Relaxed point defects in Sr2ErNbO6 (C2/m)

Each is one defect in a periodic cell, named by the atoms that it adds and removes. Nearby atoms may have rearranged, and its site needn't be the most stable one. Unless it was free, the lattice is the bulk crystal's, which may come from another functional.

Nb in place of one O atom (Er6Nb7O35Sr12, charge -2, atomic moments summing to 0.9 μB), loosely relaxed in r2SCAN:
60
Lattice="10.016 0 -0.0117 5.008 -8.7337 -0.0059 -3.283 0 -9.5667" pbc="T T T"
O 8.773 -5.861 -8.78
O 3.613 -8.593 -8.749
Sr 3.442 -5.126 -8.652
O 3.648 -2.686 -8.749
O 6.248 -1.671 -8.266
O 1.057 -1.276 -8.259
Sr 3.287 -0.017 -8.256
O 6.031 -4.438 -8.172
Sr 8.408 -3.14 -8.217
O 6.151 -7.313 -8.056
O 0.994 -4.254 -8.105
Nb 10.183 -5.987 -7.294
Nb 4.954 -8.659 -7.185
Nb 2.535 -7.303 -7.215
Nb 5.035 -2.942 -7.226
O 8.858 -7.254 -6.339
O -1.027 -1.524 -6.314
O 3.787 -4.22 -6.229
Sr 1.651 -2.766 -6.168
O 4.083 -1.466 -6.18
Sr 6.764 -5.832 -6.084
O 9.006 -4.562 -6.117
O 4.253 -7.372 -5.781
Sr 6.49 -0.692 -5.836
O 11.463 -6.01 -5.691
O 6.402 -3.139 -5.672
O 1.384 -0.237 -5.698
Er 8.331 -8.718 -4.834
Er 8.434 -3.04 -4.798
Er 3.377 -5.731 -4.714
O 0.446 -2.926 -3.995
O 10.348 -8.543 -3.921
O 5.429 -5.506 -3.935
Sr 9.981 -5.858 -3.65
Sr -0.074 -0.026 -3.686
Sr 4.985 -2.977 -3.583
O 7.747 -7.131 -3.469
O 7.705 -1.338 -3.484
O 2.809 -1.487 -3.266
O 12.805 -7.246 -3.175
O 2.829 -4.287 -3.182
O 7.851 -4.341 -3.154
Nb 11.658 -8.693 -2.429
Nb 6.674 -5.826 -2.431
Nb 1.645 -2.88 -2.396
O 5.535 -7.289 -1.697
O 5.527 -1.454 -1.656
O 0.457 -1.462 -1.635
O 10.503 -7.391 -1.476
O 10.539 -4.294 -1.514
Sr 8.307 -8.685 -1.259
O 5.612 -4.456 -1.347
Sr 8.352 -2.777 -1.264
Sr 3.424 -5.805 -1.214
O 7.995 -6.006 -0.937
O 2.839 -2.79 -0.796
O 7.885 -0.114 -0.848
Er 4.879 -2.779 -0.058
Er 9.928 -0.029 -0.083
Er 10.019 -5.857 -0.035

Nb in place of one Sr atom (Er6Nb7O36Sr11, charge +2, atomic moments summing to 0.9 μB), loosely relaxed in r2SCAN:
60
Lattice="10.016 0 -0.0117 5.008 -8.7337 -0.0059 -3.283 0 -9.5667" pbc="T T T"
Er 6.713 0.001 -9.541
O 8.807 -6.056 -8.745
O 3.801 -2.677 -8.74
O -1.291 -0.001 -8.682
Sr 3.355 -5.956 -8.377
Sr 8.366 -2.775 -8.382
O 1.174 -4.597 -8.317
O 6.186 -4.132 -8.323
Sr 8.395 -8.732 -8.146
O 5.987 -7.239 -8.006
O 0.985 -1.488 -8.002
O 11.234 -7.422 -7.742
O 6.228 -1.31 -7.735
Nb 5.052 -8.733 -7.16
Nb 10.036 -5.777 -7.162
Nb 5.028 -2.955 -7.155
O 4.018 -4.481 -6.416
O 9.027 -4.252 -6.421
Nb 11.914 -8.732 -6.249
O 3.624 -7.494 -6.211
O 8.84 -7.068 -6.193
O 3.832 -1.662 -6.189
O -1.383 -1.238 -6.204
Sr 6.739 -5.689 -6.012
Sr 1.73 -3.043 -6.008
O 1.325 0 -5.652
O 1.312 -5.587 -5.642
O 6.32 -3.148 -5.648
Er 8.428 -8.732 -4.827
Er 3.328 -5.859 -4.77
Er 8.337 -2.872 -4.776
O 10.797 -8.731 -4.715
O 5.377 -5.944 -3.928
O 0.37 -2.793 -3.923
Sr 10.015 -5.829 -3.559
Sr 5.007 -2.903 -3.553
Sr 5.04 -8.732 -3.516
O 7.828 -4.513 -3.418
O 2.822 -4.219 -3.411
O 7.802 -7.3 -3.274
O 2.793 -1.432 -3.27
O 12.81 -7.29 -3.18
O 7.805 -1.44 -3.173
Nb 6.706 -5.853 -2.424
Nb 1.698 -2.879 -2.42
Nb 11.836 -8.732 -2.249
O 10.479 -7.395 -1.623
O 10.702 -4.399 -1.564
O 5.692 -4.334 -1.559
O 5.471 -1.338 -1.619
O 5.56 -7.169 -1.359
O 0.553 -1.563 -1.355
Sr 8.423 -3.105 -1.252
Sr 3.414 -5.628 -1.246
Sr 3.333 0 -1.242
O 8.02 -5.804 -0.899
O 3.012 -2.925 -0.894
O 7.908 -0.001 -0.7
Er 10.065 -5.85 -0.048
Er 5.058 -2.881 -0.042

Nb in place of one Er atom (Er5Nb7O36Sr12, charge +1, atomic moments summing to 0.9 μB), loosely relaxed in r2SCAN:
60
Lattice="10.016 0 -0.0117 5.008 -8.7337 -0.0059 -3.283 0 -9.5667" pbc="T T T"
O 8.763 -5.845 -8.73
O 3.754 -2.888 -8.724
O -1.451 -0.003 -8.738
Sr 8.347 -2.86 -8.355
Sr 3.388 -0.001 -8.38
Sr 3.336 -5.875 -8.349
O 11.128 -7.281 -8.21
O 6.119 -1.45 -8.202
O 6.079 -7.345 -8.13
O 1.178 -4.444 -8.079
O 6.188 -4.292 -8.084
O 1.074 -1.391 -8.121
Nb 10.044 -5.828 -7.199
Nb 5.036 -2.907 -7.193
Nb 0.055 -0.001 -7.115
O 3.893 -7.337 -6.316
O 8.904 -7.239 -6.308
O 8.971 -4.422 -6.274
O 3.964 -4.314 -6.265
O 3.888 -1.5 -6.301
O -1.113 -1.399 -6.309
Sr 6.748 -5.814 -6.061
Sr 1.732 -2.928 -6.054
Sr 6.731 0.001 -6.142
O 11.341 -5.93 -5.668
O 6.334 -2.798 -5.661
O 6.296 -8.731 -5.625
Er 3.364 -5.849 -4.79
Er 8.375 -2.887 -4.797
Er 3.365 -0.001 -4.791
O 5.442 -0.004 -3.961
O 5.404 -5.935 -3.925
O 0.397 -2.804 -3.917
Sr 10.004 -5.809 -3.533
Sr 4.991 -2.923 -3.523
Sr 0.001 -0.003 -3.438
O 12.851 -7.336 -3.278
O 7.849 -7.237 -3.285
O 7.773 -4.422 -3.323
O 2.768 -4.312 -3.314
O 2.835 -1.496 -3.28
O 7.845 -1.399 -3.271
Nb 6.675 0 -2.465
Nb 6.703 -5.831 -2.395
Nb 1.696 -2.907 -2.388
O 10.664 -7.344 -1.465
O 5.552 -4.444 -1.503
O 10.562 -4.292 -1.51
O 5.658 -1.391 -1.457
O 5.62 -7.284 -1.384
O 0.611 -1.454 -1.377
Sr 3.393 -5.875 -1.233
Sr 8.403 -2.864 -1.24
Sr 3.343 -0.003 -1.203
O 13.19 -8.73 -0.851
O 7.986 -5.841 -0.864
O 2.977 -2.888 -0.857
Er 10.017 -5.805 -0.014
Er 5.006 -2.93 -0.007
Nb 10.015 -0.002 -0.013

Nb in place of one Er atom (Er12Nb14O78Sr26, charge +2), relaxed in r2SCAN:
130
Lattice="-8.291 2.9112 -9.5608 -8.3746 8.7337 4.795 6.7331 5.8225 -9.5784" pbc="T T T"
O -4.34 10.205 -15.885
Sr -1.585 8.733 -15.664
O -6.969 14.584 -15.184
Er -4.913 8.736 -14.365
O -2.875 8.714 -13.505
O -7.895 11.642 -13.492
Sr -3.263 5.81 -13.1
Sr -3.259 11.634 -13.087
Sr -8.314 14.59 -13.108
O -10.513 16.061 -13.012
O -5.498 7.196 -12.865
O -0.479 10.13 -12.861
O -5.466 10.247 -12.873
O -5.469 13.032 -12.888
O -0.442 7.323 -12.841
Nb -6.57 5.84 -11.959
Nb -1.59 8.72 -11.962
Nb -6.596 11.647 -11.961
O -2.731 7.324 -11.068
O -7.698 10.223 -11.058
O -7.706 13.057 -11.058
O -7.757 16.066 -11.088
O -7.745 7.167 -11.049
O 2.374 7.21 -11.012
O -2.678 10.144 -11.033
Sr -4.911 14.525 -10.879
Sr 0.103 5.805 -10.814
Sr -4.891 8.772 -10.816
Sr -9.893 11.626 -10.828
O -10.314 14.668 -10.457
O -5.338 5.797 -10.402
O -0.308 8.707 -10.401
O -5.315 11.668 -10.403
Er -3.287 5.823 -9.573
Er -8.283 8.714 -9.568
Er 1.725 8.726 -9.565
Er -3.276 11.659 -9.556
Er -8.299 14.568 -9.576
O -6.45 2.91 -8.736
O -1.255 5.793 -8.707
O -6.245 8.74 -8.726
O -11.25 11.667 -8.742
O -1.243 11.752 -8.666
O -6.217 14.578 -8.728
Sr 3.39 5.818 -8.378
Sr -6.667 5.79 -8.317
Sr -1.664 8.723 -8.303
Sr -11.662 8.779 -8.328
Sr -6.669 11.61 -8.303
O -8.871 4.325 -8.236
O -3.933 4.294 -8.114
O 1.166 4.426 -8.078
O -8.838 7.167 -8.092
O 1.162 7.224 -8.064
O -3.84 7.335 -8.08
O -3.846 10.143 -8.073
O -8.87 10.223 -8.08
O 1.156 10.258 -8.056
O -8.852 13.052 -8.095
O -13.882 13.125 -8.029
O -3.81 13.172 -8.049
Nb -10.008 5.842 -7.174
Nb 0.049 5.82 -7.171
Nb -4.965 8.734 -7.174
Nb -9.98 11.648 -7.177
Nb 0.078 11.626 -7.174
Nb -4.97 14.559 -7.24
Nb -4.961 2.909 -7.109
O -6.122 4.295 -6.299
O 3.951 4.343 -6.32
O -1.079 4.417 -6.254
O -11.086 7.21 -6.292
O -1.061 7.245 -6.269
O -6.083 7.324 -6.275
O -6.09 10.133 -6.268
O -11.092 10.243 -6.284
O -1.093 10.301 -6.255
O -11.097 13.041 -6.269
O -5.998 13.174 -6.234
O -1.06 13.144 -6.113
Sr -3.263 5.858 -6.045
Sr -8.266 8.745 -6.045
Sr 1.732 8.688 -6.02
Sr -13.32 11.649 -5.971
Sr -3.263 11.677 -6.031
O -8.688 5.716 -5.682
O -3.715 2.89 -5.62
O 1.319 5.801 -5.606
O -3.686 8.729 -5.622
O -8.675 11.676 -5.642
O -3.481 14.56 -5.613
Er -1.632 2.901 -4.773
Er -6.656 5.808 -4.792
Er -11.655 8.742 -4.783
Er -1.648 8.754 -4.78
Er -6.644 11.644 -4.775
O 0.383 2.8 -3.892
O -4.617 5.801 -3.945
O -9.622 8.761 -3.947
O -4.593 11.674 -3.946
Sr -5.02 2.943 -3.469
Sr -0.038 5.841 -3.52
Sr -5.041 8.694 -3.533
Sr -10.034 11.663 -3.535
O -2.174 1.402 -3.262
O -2.226 4.411 -3.29
O -2.233 7.245 -3.291
O -7.253 7.324 -3.315
O -7.199 10.143 -3.28
O -12.305 10.259 -3.337
O -2.186 10.301 -3.299
Nb -3.335 5.82 -2.387
Nb -8.34 8.748 -2.386
Nb -3.362 11.626 -2.389
O -4.462 4.436 -1.46
O -4.465 7.22 -1.476
O -9.452 7.339 -1.488
O -9.489 10.145 -1.508
O -4.433 10.271 -1.484
O 0.583 1.407 -1.338
Sr -6.672 5.834 -1.261
Sr -1.616 2.876 -1.241
Sr -6.668 11.658 -1.248
O -2.036 5.827 -0.855
O -7.056 8.753 -0.843
Er -5.018 8.731 0.016
O -2.961 2.885 0.835
Sr -8.346 8.734 1.316
O -5.591 7.262 1.536
Nb -8.374 8.733 4.793
